Relaxed structures from a DFT study of the gas-phase reaction Hf(CH3O)(MeCp)2(CH3) + cyclo[OSiH2OSiH2] → Hf(OSiH2OSiH2CH3)(CH3O)(MeCp)2; second reactant: a molecular model of a siloxane ring of two Si, surface modeled: silica

They can include metastable forms and fragments. Learned potentials proposed many of the starting structures.

A free molecule (14 C, 24 H, 1 Hf, 3 O and 2 Si atoms, singlet), relaxed in ωB97X-D3(BJ):
44
pbc="F F F"
Hf -0.134 -0.358 -0.741
C 1.335 2.724 -1.751
H 2.3 2.246 -1.972
H 1.264 3.642 -2.357
H 1.328 3.006 -0.689
C 0.191 1.805 -2.065
C -1.101 1.855 -1.488
H -1.419 2.556 -0.716
C -1.904 0.844 -2.089
H -2.943 0.627 -1.843
C -1.103 0.148 -3.015
H -1.422 -0.687 -3.638
C 0.202 0.724 -2.983
H 1.055 0.422 -3.592
C -1.48 -3.227 0.916
H -1.284 -2.753 1.887
H -2.49 -2.933 0.6
H -1.463 -4.321 1.051
C -0.456 -2.815 -0.099
C -0.659 -2.689 -1.499
H -1.6 -2.873 -2.019
C 0.583 -2.34 -2.104
H 0.76 -2.194 -3.168
C 1.54 -2.202 -1.078
H 2.583 -1.913 -1.206
C 0.894 -2.484 0.16
H 1.354 -2.444 1.148
C 2.645 0.45 0.699
H 2.921 -0.563 1.052
H 3.366 0.742 -0.088
H 2.775 1.148 1.545
O 1.338 0.497 0.227
C 0.491 0.555 3.511
H 0.631 -0.157 2.684
H -0.258 0.143 4.206
H 1.443 0.654 4.056
Si -0.071 2.204 2.85
H -0.334 3.135 3.983
H 0.965 2.828 1.987
O -1.464 2.049 1.991
Si -2.391 0.778 1.524
H -2.947 0.122 2.738
H -3.497 1.348 0.71
O -1.546 -0.299 0.677
